Relaxed surfaces of GaNi6SbGe2 (P3m1)

Miller indices refer to the conventional cell with roughly a = 3.9 Å, c = 9.9 Å. A slab's termination, or an adsorbate's site, needn't be the most stable one. Unless it was free, the lattice is the bulk crystal's, which may come from another functional.

A (11-20) slab (5 Ga, 10 Ge, 30 Ni and 5 Sb atoms), relaxed in RPBE:
50
Lattice="6.9507 0 0 0 10.155 0 0 0 22.306" pbc="T T F"
Sb 4.706 2.58 7.007
Ge 2.139 5.368 7.037
Ga 2.212 10.03 6.973
Ni 4.601 10.085 7.015
Ni 4.51 5.268 7.078
Ni 6.889 1.25 7.321
Ni 6.87 3.928 7.363
Ni 6.898 6.438 7.416
Ge 4.784 7.687 7.359
Ni 6.912 8.901 7.363
Ga 5.768 0.013 9.127
Ni 3.521 1.287 9.088
Sb 1.22 2.567 9.119
Ni 3.539 3.875 9.126
Ge 5.762 5.16 9.11
Ni 3.506 8.902 9.145
Ni 1.206 10.127 9.133
Ni 1.208 5.172 9.211
Ni 3.472 6.443 9.185
Ge 1.205 7.685 9.199
Ni 0.036 1.284 11.153
Sb 4.641 2.555 11.153
Ni 0.018 3.863 11.153
Ni 4.7 5.212 11.153
Ge 2.399 5.292 11.153
Ni 0.029 6.439 11.153
Ge 4.661 7.7 11.153
Ni 0.01 8.892 11.153
Ga 2.343 10.085 11.153
Ni 4.656 10.128 11.153
Ni 1.208 5.172 13.095
Ni 3.472 6.443 13.121
Ge 1.205 7.685 13.107
Ga 5.768 0.013 13.179
Ni 3.521 1.287 13.218
Sb 1.22 2.567 13.187
Ni 3.539 3.875 13.18
Ge 5.762 5.16 13.196
Ni 3.506 8.902 13.161
Ni 1.206 10.127 13.173
Ni 6.87 3.928 14.943
Ni 6.898 6.438 14.89
Ge 4.784 7.687 14.947
Ni 6.912 8.901 14.943
Ni 6.889 1.25 14.985
Ni 4.51 5.268 15.228
Sb 4.706 2.58 15.299
Ge 2.139 5.368 15.269
Ga 2.212 10.03 15.333
Ni 4.601 10.085 15.29

A (11-20) slab with H added as an adsorbate (5 Ga, 10 Ge, 1 H, 30 Ni and 5 Sb atoms), relaxed in RPBE with the first 30 atoms held:
51
Lattice="6.9507 0 0 0 10.155 0 0 0 22.306" pbc="T T F"
Ga 2.212 10.03 5.723
Sb 4.706 2.58 5.757
Ni 4.51 5.268 5.828
Ge 2.139 5.368 5.787
Ni 4.601 10.085 5.765
Ni 6.889 1.25 6.071
Ni 6.87 3.928 6.113
Ge 4.784 7.687 6.109
Ni 6.912 8.901 6.113
Ni 6.898 6.438 6.166
Ni 3.521 1.287 7.838
Ga 5.768 0.013 7.877
Sb 1.22 2.567 7.869
Ni 3.539 3.875 7.876
Ge 5.762 5.16 7.86
Ni 3.472 6.443 7.935
Ge 1.205 7.685 7.949
Ni 3.506 8.902 7.895
Ni 1.206 10.127 7.883
Ni 1.208 5.172 7.961
Ni 0.036 1.284 9.903
Sb 4.641 2.555 9.903
Ni 0.018 3.863 9.903
Ni 4.7 5.212 9.903
Ge 2.399 5.292 9.903
Ni 0.029 6.439 9.903
Ge 4.661 7.7 9.903
Ni 0.01 8.892 9.903
Ga 2.343 10.085 9.903
Ni 4.656 10.128 9.903
Ni 1.204 5.156 11.841
Ga 5.782 0.005 11.923
Ni 3.529 3.876 11.909
Ge 5.756 5.16 11.942
Ni 3.45 6.448 11.868
Ge 1.196 7.693 11.882
Ni 3.533 8.906 11.909
Ni 1.211 10.127 11.92
Ni 3.537 1.284 11.992
Sb 1.214 2.552 11.957
Ni 6.888 6.435 13.633
Ni 6.847 3.926 13.69
Ge 4.784 7.679 13.68
Ni 6.868 1.26 13.788
Ni 6.917 8.906 13.773
Sb 4.668 2.608 14.036
Ni 4.498 5.273 13.975
Ge 2.128 5.396 14.015
Ga 2.272 9.916 14.043
Ni 4.648 10.093 14.074
H 6.236 10.132 14.754

A (11-20) slab with H added as an adsorbate (5 Ga, 10 Ge, 1 H, 30 Ni and 5 Sb atoms), relaxed in RPBE with the first 30 atoms held:
51
Lattice="6.9507 0 0 0 10.155 0 0 0 22.306" pbc="T T F"
Ga 2.212 10.03 5.723
Sb 4.706 2.58 5.757
Ni 4.51 5.268 5.828
Ge 2.139 5.368 5.787
Ni 4.601 10.085 5.765
Ni 6.889 1.25 6.071
Ni 6.87 3.928 6.113
Ge 4.784 7.687 6.109
Ni 6.912 8.901 6.113
Ni 6.898 6.438 6.166
Ni 3.521 1.287 7.838
Ga 5.768 0.013 7.877
Sb 1.22 2.567 7.869
Ni 3.539 3.875 7.876
Ge 5.762 5.16 7.86
Ni 3.472 6.443 7.935
Ge 1.205 7.685 7.949
Ni 3.506 8.902 7.895
Ni 1.206 10.127 7.883
Ni 1.208 5.172 7.961
Ni 0.036 1.284 9.903
Sb 4.641 2.555 9.903
Ni 0.018 3.863 9.903
Ni 4.7 5.212 9.903
Ge 2.399 5.292 9.903
Ni 0.029 6.439 9.903
Ge 4.661 7.7 9.903
Ni 0.01 8.892 9.903
Ga 2.343 10.085 9.903
Ni 4.656 10.128 9.903
Ni 1.196 5.2 11.841
Ge 1.223 7.685 11.813
Sb 1.22 2.567 11.918
Ni 3.529 3.875 11.927
Ni 3.472 6.437 11.874
Ni 3.501 8.901 11.904
Ni 1.206 10.112 11.919
Ga 5.777 10.122 11.935
Ni 3.52 1.288 11.968
Ge 5.762 5.198 11.959
Ni 6.894 1.241 13.717
Ni 6.881 3.92 13.68
Ni 0.016 6.438 13.73
Ge 4.752 7.681 13.725
Ni 0.009 8.883 13.782
Sb 4.718 2.574 14.037
Ge 2.153 5.237 14.019
Ni 4.518 5.268 13.976
Ni 4.599 10.071 14.022
Ga 2.212 10.043 14.09
H 0.602 7.644 14.646

A (11-20) slab with H added as an adsorbate (5 Ga, 10 Ge, 1 H, 30 Ni and 5 Sb atoms), relaxed in RPBE with the first 30 atoms held:
51
Lattice="6.9507 0 0 0 10.155 0 0 0 22.306" pbc="T T F"
Ga 2.212 10.03 5.723
Sb 4.706 2.58 5.757
Ni 4.51 5.268 5.828
Ge 2.139 5.368 5.787
Ni 4.601 10.085 5.765
Ni 6.889 1.25 6.071
Ni 6.87 3.928 6.113
Ge 4.784 7.687 6.109
Ni 6.912 8.901 6.113
Ni 6.898 6.438 6.166
Ni 3.521 1.287 7.838
Ga 5.768 0.013 7.877
Sb 1.22 2.567 7.869
Ni 3.539 3.875 7.876
Ge 5.762 5.16 7.86
Ni 3.472 6.443 7.935
Ge 1.205 7.685 7.949
Ni 3.506 8.902 7.895
Ni 1.206 10.127 7.883
Ni 1.208 5.172 7.961
Ni 0.036 1.284 9.903
Sb 4.641 2.555 9.903
Ni 0.018 3.863 9.903
Ni 4.7 5.212 9.903
Ge 2.399 5.292 9.903
Ni 0.029 6.439 9.903
Ge 4.661 7.7 9.903
Ni 0.01 8.892 9.903
Ga 2.343 10.085 9.903
Ni 4.656 10.128 9.903
Ga 5.764 0.017 11.924
Ni 3.499 1.285 11.943
Ni 1.225 5.172 11.867
Ge 5.789 5.179 11.923
Ni 3.516 6.434 11.876
Ge 1.198 7.678 11.876
Ni 3.487 8.894 11.902
Ni 1.205 10.141 11.92
Sb 1.212 2.586 11.959
Ni 3.573 3.882 11.966
Ni 6.865 1.248 13.73
Ni 6.816 3.913 13.731
Ni 6.916 6.417 13.737
Ge 4.802 7.7 13.672
Ni 6.912 8.901 13.687
Sb 4.657 2.543 14.03
Ni 4.597 5.268 14.022
Ge 2.244 5.551 13.987
Ni 4.589 10.074 14.031
Ga 2.199 9.997 14.09
H 6.167 5.195 14.726

A (11-20) slab with H added as an adsorbate (5 Ga, 10 Ge, 1 H, 30 Ni and 5 Sb atoms), relaxed in RPBE with the first 30 atoms held:
51
Lattice="6.9507 0 0 0 10.155 0 0 0 22.306" pbc="T T F"
Ga 2.212 10.03 5.723
Sb 4.706 2.58 5.757
Ni 4.51 5.268 5.828
Ge 2.139 5.368 5.787
Ni 4.601 10.085 5.765
Ni 6.889 1.25 6.071
Ni 6.87 3.928 6.113
Ge 4.784 7.687 6.109
Ni 6.912 8.901 6.113
Ni 6.898 6.438 6.166
Ni 3.521 1.287 7.838
Ga 5.768 0.013 7.877
Sb 1.22 2.567 7.869
Ni 3.539 3.875 7.876
Ge 5.762 5.16 7.86
Ni 3.472 6.443 7.935
Ge 1.205 7.685 7.949
Ni 3.506 8.902 7.895
Ni 1.206 10.127 7.883
Ni 1.208 5.172 7.961
Ni 0.036 1.284 9.903
Sb 4.641 2.555 9.903
Ni 0.018 3.863 9.903
Ni 4.7 5.212 9.903
Ge 2.399 5.292 9.903
Ni 0.029 6.439 9.903
Ge 4.661 7.7 9.903
Ni 0.01 8.892 9.903
Ga 2.343 10.085 9.903
Ni 4.656 10.128 9.903
Ni 3.511 6.458 11.833
Ga 5.767 0.042 11.933
Sb 1.212 2.581 11.897
Ni 3.512 3.887 11.901
Ni 1.216 5.204 11.859
Ge 1.208 7.688 11.857
Ni 3.487 8.914 11.917
Ni 1.198 10.14 11.926
Ni 3.508 1.297 11.959
Ge 5.769 5.118 11.965
Ni 6.87 6.461 13.625
Ge 4.773 7.7 13.663
Ni 6.903 8.914 13.692
Ni 6.916 1.278 13.757
Ni 6.939 3.899 13.779
Sb 4.692 2.586 14.004
Ni 4.461 5.256 13.965
Ni 4.597 10.1 14.033
Ge 2.055 5.252 14.132
Ga 2.207 10.031 14.09
H 1.212 3.645 14.761

A (11-20) slab with Cl added as an adsorbate (1 Cl, 5 Ga, 10 Ge, 30 Ni and 5 Sb atoms), relaxed in RPBE with the first 30 atoms held:
51
Lattice="6.9507 0 0 0 10.155 0 0 0 22.306" pbc="T T F"
Ga 2.212 10.03 5.723
Sb 4.706 2.58 5.757
Ni 4.51 5.268 5.828
Ge 2.139 5.368 5.787
Ni 4.601 10.085 5.765
Ni 6.889 1.25 6.071
Ni 6.87 3.928 6.113
Ge 4.784 7.687 6.109
Ni 6.912 8.901 6.113
Ni 6.898 6.438 6.166
Ni 3.521 1.287 7.838
Ga 5.768 0.013 7.877
Sb 1.22 2.567 7.869
Ni 3.539 3.875 7.876
Ge 5.762 5.16 7.86
Ni 3.472 6.443 7.935
Ge 1.205 7.685 7.949
Ni 3.506 8.902 7.895
Ni 1.206 10.127 7.883
Ni 1.208 5.172 7.961
Ni 0.036 1.284 9.903
Sb 4.641 2.555 9.903
Ni 0.018 3.863 9.903
Ni 4.7 5.212 9.903
Ge 2.399 5.292 9.903
Ni 0.029 6.439 9.903
Ge 4.661 7.7 9.903
Ni 0.01 8.892 9.903
Ga 2.343 10.085 9.903
Ni 4.656 10.128 9.903
Ni 3.462 6.448 11.848
Ge 1.202 7.692 11.829
Ni 1.195 0.002 11.929
Ga 5.781 0.095 11.947
Ni 3.498 1.289 11.94
Sb 1.208 2.567 11.886
Ni 3.523 3.881 11.893
Ni 1.199 5.141 11.863
Ni 3.501 8.907 11.903
Ge 5.775 5.092 11.966
Ni 6.891 6.458 13.623
Ge 4.798 7.704 13.651
Ni 6.92 8.906 13.688
Ni 6.931 3.921 13.812
Ni 0.04 1.265 13.893
Sb 4.621 2.591 13.968
Ni 4.511 5.277 13.958
Ge 2.162 5.565 14.003
Ni 4.613 10.108 14.022
Ga 2.238 9.951 14.073
Cl 0.76 2.656 15.556

A (11-20) slab with Cl added as an adsorbate (1 Cl, 5 Ga, 10 Ge, 30 Ni and 5 Sb atoms), relaxed in RPBE with the first 30 atoms held:
51
Lattice="6.9507 0 0 0 10.155 0 0 0 22.306" pbc="T T F"
Ga 2.212 10.03 5.723
Sb 4.706 2.58 5.757
Ni 4.51 5.268 5.828
Ge 2.139 5.368 5.787
Ni 4.601 10.085 5.765
Ni 6.889 1.25 6.071
Ni 6.87 3.928 6.113
Ge 4.784 7.687 6.109
Ni 6.912 8.901 6.113
Ni 6.898 6.438 6.166
Ni 3.521 1.287 7.838
Ga 5.768 0.013 7.877
Sb 1.22 2.567 7.869
Ni 3.539 3.875 7.876
Ge 5.762 5.16 7.86
Ni 3.472 6.443 7.935
Ge 1.205 7.685 7.949
Ni 3.506 8.902 7.895
Ni 1.206 10.127 7.883
Ni 1.208 5.172 7.961
Ni 0.036 1.284 9.903
Sb 4.641 2.555 9.903
Ni 0.018 3.863 9.903
Ni 4.7 5.212 9.903
Ge 2.399 5.292 9.903
Ni 0.029 6.439 9.903
Ge 4.661 7.7 9.903
Ni 0.01 8.892 9.903
Ga 2.343 10.085 9.903
Ni 4.656 10.128 9.903
Ni 1.192 5.158 11.842
Ni 3.426 6.454 11.848
Ni 3.515 3.881 11.888
Ge 5.751 5.142 11.939
Ge 1.179 7.692 11.874
Ni 3.555 8.915 11.915
Ni 1.199 10.126 11.919
Ga 5.784 0.023 11.959
Ni 3.545 1.279 12.002
Sb 1.205 2.551 11.956
Ni 6.865 6.422 13.635
Ge 4.774 7.659 13.62
Ni 6.848 3.933 13.71
Ni 6.932 1.289 13.818
Ni 0.034 8.882 13.791
Sb 4.656 2.629 13.987
Ni 4.475 5.271 13.957
Ge 2.109 5.365 14.024
Ga 2.308 9.914 14
Ni 4.64 10.071 14.119
Cl 6.293 10.085 15.747

A (11-20) slab with Cl added as an adsorbate (1 Cl, 5 Ga, 10 Ge, 30 Ni and 5 Sb atoms), relaxed in RPBE with the first 30 atoms held:
51
Lattice="6.9507 0 0 0 10.155 0 0 0 22.306" pbc="T T F"
Ga 2.212 10.03 5.723
Sb 4.706 2.58 5.757
Ni 4.51 5.268 5.828
Ge 2.139 5.368 5.787
Ni 4.601 10.085 5.765
Ni 6.889 1.25 6.071
Ni 6.87 3.928 6.113
Ge 4.784 7.687 6.109
Ni 6.912 8.901 6.113
Ni 6.898 6.438 6.166
Ni 3.521 1.287 7.838
Ga 5.768 0.013 7.877
Sb 1.22 2.567 7.869
Ni 3.539 3.875 7.876
Ge 5.762 5.16 7.86
Ni 3.472 6.443 7.935
Ge 1.205 7.685 7.949
Ni 3.506 8.902 7.895
Ni 1.206 10.127 7.883
Ni 1.208 5.172 7.961
Ni 0.036 1.284 9.903
Sb 4.641 2.555 9.903
Ni 0.018 3.863 9.903
Ni 4.7 5.212 9.903
Ge 2.399 5.292 9.903
Ni 0.029 6.439 9.903
Ge 4.661 7.7 9.903
Ni 0.01 8.892 9.903
Ga 2.343 10.085 9.903
Ni 4.656 10.128 9.903
Ga 5.756 0.034 11.921
Ni 3.483 1.28 11.916
Ni 1.207 5.179 11.859
Ni 3.536 6.42 11.894
Ge 1.182 7.679 11.869
Ni 3.464 8.892 11.878
Ni 1.195 10.136 11.924
Sb 1.204 2.587 11.957
Ni 3.578 3.885 11.975
Ge 5.78 5.156 11.966
Ge 4.778 7.718 13.613
Ni 6.866 1.247 13.744
Ni 0.005 6.455 13.719
Ni 6.879 8.921 13.688
Ni 6.885 3.896 13.769
Sb 4.651 2.518 13.977
Ge 2.261 5.472 13.953
Ni 4.568 10.076 14.018
Ni 4.582 5.281 14.079
Ga 2.181 10.017 14.101
Cl 6.21 5.247 15.731

A (0001) slab (1 Ga, 2 Ge, 6 Ni and 1 Sb atoms), relaxed in RPBE with the first 5 atoms held:
10
Lattice="4.013 0 0 -2.0065 3.4753 0 0 0 23.1139" pbc="T T F"
Ni 0 0 9.689
Ge 2.006 1.158 10.951
Ni 0 0 12.137
Ga 0 2.317 13.316
Ni 2.006 1.158 13.382
Ni 0 0 7.293
Ge 0 2.317 7.863
Ni 2.006 1.158 8.51
Ni 0 0 14.686
Sb 2.006 1.158 15.938

A (0001) slab (1 Ga, 2 Ge, 6 Ni and 1 Sb atoms), relaxed in RPBE with the first 5 atoms held:
10
Lattice="4.013 0 0 -2.0065 3.4753 0 0 0 23.1139" pbc="T T F"
Ni 0 0 6.043
Ge 0 2.317 6.613
Ni 2.006 1.158 7.26
Ni 0 0 8.439
Ge 2.006 1.158 9.701
Ni 0 0 10.873
Ni 2.006 1.158 12.091
Ga 0 2.317 12.253
Ni 0 0 13.428
Sb 2.006 1.158 14.689

A (0001) slab (1 Ga, 2 Ge, 6 Ni and 1 Sb atoms), relaxed in RPBE with the first 5 atoms held:
10
Lattice="4.013 0 0 -2.0065 3.4753 0 0 0 23.1139" pbc="T T F"
Sb 2.006 1.158 5.926
Ni 0 0 7.178
Ni 2.006 1.158 8.481
Ga 0 2.317 8.548
Ni 0 0 9.726
Ge 2.006 1.158 10.956
Ni 0 0 12.123
Ni 2.006 1.158 13.374
Ge 0 2.317 14.032
Ni 0 0 14.546

A (0001) slab with H added as an adsorbate (3 Ga, 6 Ge, 1 H, 18 Ni and 3 Sb atoms), relaxed in RPBE with the first 15 atoms held:
31
Lattice="0 6.9507 0 -6.0195 3.4753 0 0 0 23.1139" pbc="T T F"
Sb -2.006 1.158 5.926
Sb -4.013 4.634 5.926
Sb 0 4.634 5.926
Ni 0 0 7.178
Ni -2.006 3.475 7.178
Ni -4.013 6.951 7.178
Ni -2.006 1.158 8.481
Ga -4.013 2.317 8.548
Ga 0 2.317 8.548
Ni -4.013 4.634 8.481
Ni 0 4.634 8.481
Ga -2.006 5.792 8.548
Ni 0 0 9.726
Ni -2.006 3.475 9.726
Ni -4.013 6.951 9.726
Ge -1.988 1.15 10.941
Ge -4.032 4.625 10.941
Ge 0 4.655 10.941
Ni 0 0.002 12.139
Ni -2.009 3.481 12.125
Ni -4.011 6.957 12.125
Ni -2.026 1.176 13.349
Ni 0 4.613 13.349
Ni -3.994 4.651 13.349
Ge -4.047 2.341 13.986
Ge 0 2.281 13.997
Ge -1.973 5.816 13.986
Ni -2.007 3.48 14.514
Ni -4.012 6.956 14.514
Ni 0 0.002 14.612
H 0 6.948 16.112

A (0001) slab with H added as an adsorbate (3 Ga, 6 Ge, 1 H, 18 Ni and 3 Sb atoms), relaxed in RPBE with the first 15 atoms held:
31
Lattice="0 6.9507 0 -6.0195 3.4753 0 0 0 23.1139" pbc="T T F"
Sb -2.006 1.158 5.926
Sb -4.013 4.634 5.926
Sb 0 4.634 5.926
Ni 0 0 7.178
Ni -2.006 3.475 7.178
Ni -4.013 6.951 7.178
Ni -2.006 1.158 8.481
Ga -4.013 2.317 8.548
Ga 0 2.317 8.548
Ni -4.013 4.634 8.481
Ni 0 4.634 8.481
Ga -2.006 5.792 8.548
Ni 0 0 9.726
Ni -2.006 3.475 9.726
Ni -4.013 6.951 9.726
Ge -3.976 4.675 10.94
Ge -0.037 4.675 10.94
Ge -2.006 8.083 10.977
Ni -0.002 0.212 12.132
Ni -2.006 3.348 12.115
Ni -4.011 7.163 12.132
Ni -3.902 4.699 13.336
Ni -0.111 4.699 13.336
Ge -4.043 2.339 13.668
Ge -5.99 5.814 13.668
Ni -2.006 8.048 13.652
Ge -2.006 5.776 14.363
Ni -5.927 3.483 14.548
Ni -4.106 6.959 14.548
Ni -2.006 3.404 14.575
H -2.006 1.859 15.122

A (0001) slab with Cl added as an adsorbate (1 Cl, 3 Ga, 6 Ge, 18 Ni and 3 Sb atoms), relaxed in RPBE with the first 15 atoms held:
31
Lattice="0 6.9507 0 -6.0195 3.4753 0 0 0 23.1139" pbc="T T F"
Sb -2.006 1.158 5.926
Sb -4.013 4.634 5.926
Sb 0 4.634 5.926
Ni 0 0 7.178
Ni -2.006 3.475 7.178
Ni -4.013 6.951 7.178
Ni -2.006 1.158 8.481
Ga -4.013 2.317 8.548
Ga 0 2.317 8.548
Ni -4.013 4.634 8.481
Ni 0 4.634 8.481
Ga -2.006 5.792 8.548
Ni 0 0 9.726
Ni -2.006 3.475 9.726
Ni -4.013 6.951 9.726
Ge -1.956 1.168 10.939
Ge -0.051 4.644 10.939
Ge -4.013 4.657 10.896
Ni -4.013 7.13 12.099
Ni -2.046 3.444 12.172
Ni -5.98 10.394 12.172
Ni -4.013 4.823 13.227
Ni -1.907 1.146 13.385
Ge -4.013 2.33 13.354
Ni -0.1 4.621 13.385
Ge -0.065 2.379 14.128
Ge -1.942 5.854 14.128
Ni -4.013 7.05 14.469
Ni -5.72 3.502 14.658
Ni -2.306 3.502 14.658
Cl -4.013 3.42 16.31

A (0001) slab with Cl added as an adsorbate (1 Cl, 3 Ga, 6 Ge, 18 Ni and 3 Sb atoms), relaxed in RPBE with the first 15 atoms held:
31
Lattice="0 6.9507 0 -6.0195 3.4753 0 0 0 23.1139" pbc="T T F"
Sb -2.006 1.158 5.926
Sb -4.013 4.634 5.926
Sb 0 4.634 5.926
Ni 0 0 7.178
Ni -2.006 3.475 7.178
Ni -4.013 6.951 7.178
Ni -2.006 1.158 8.481
Ga -4.013 2.317 8.548
Ga 0 2.317 8.548
Ni -4.013 4.634 8.481
Ni 0 4.634 8.481
Ga -2.006 5.792 8.548
Ni 0 0 9.726
Ni -2.006 3.475 9.726
Ni -4.013 6.951 9.726
Ge -1.985 1.146 10.912
Ge -4.036 4.626 10.911
Ge -0.005 4.657 10.911
Ni -2.019 3.471 12.125
Ni -4.015 6.964 12.125
Ni -6.019 3.475 12.205
Ni -2.031 1.172 13.303
Ni -0.011 4.603 13.298
Ni -3.992 4.659 13.298
Ge -4.056 2.342 13.844
Ge -0.005 2.274 13.887
Ge -1.972 5.818 13.887
Ni -2.016 3.478 14.496
Ni -4.02 6.957 14.496
Ni -6.017 3.474 14.706
Cl -5.964 3.444 16.842

A (0001) slab (3 Ga, 6 Ge, 18 Ni and 3 Sb atoms), relaxed in RPBE with the first 15 atoms held:
30
Lattice="0 6.9507 0 -6.0195 3.4753 0 0 0 23.1139" pbc="T T F"
Sb -2.006 1.158 5.926
Sb -4.013 4.634 5.926
Sb 0 4.634 5.926
Ni 0 0 7.178
Ni -2.006 3.475 7.178
Ni -4.013 6.951 7.178
Ni -2.006 1.158 8.481
Ga -4.013 2.317 8.548
Ga 0 2.317 8.548
Ni -4.013 4.634 8.481
Ni 0 4.634 8.481
Ga -2.006 5.792 8.548
Ni 0 0 9.726
Ni -2.006 3.475 9.726
Ni -4.013 6.951 9.726
Ge -4.008 4.631 10.946
Ge -0.002 4.643 10.946
Ge -2.015 8.106 10.946
Ni -0.003 0.02 12.128
Ni -1.994 3.468 12.128
Ni -4.032 6.943 12.128
Ni -4.001 4.627 13.366
Ni -0.001 4.649 13.366
Ni -2.02 8.102 13.366
Ge 0 2.317 13.962
Ge -4.014 2.317 14.054
Ge -2.007 5.793 14.054
Ni -0.001 0.009 14.537
Ni -1.999 3.471 14.537
Ni -4.021 6.947 14.537
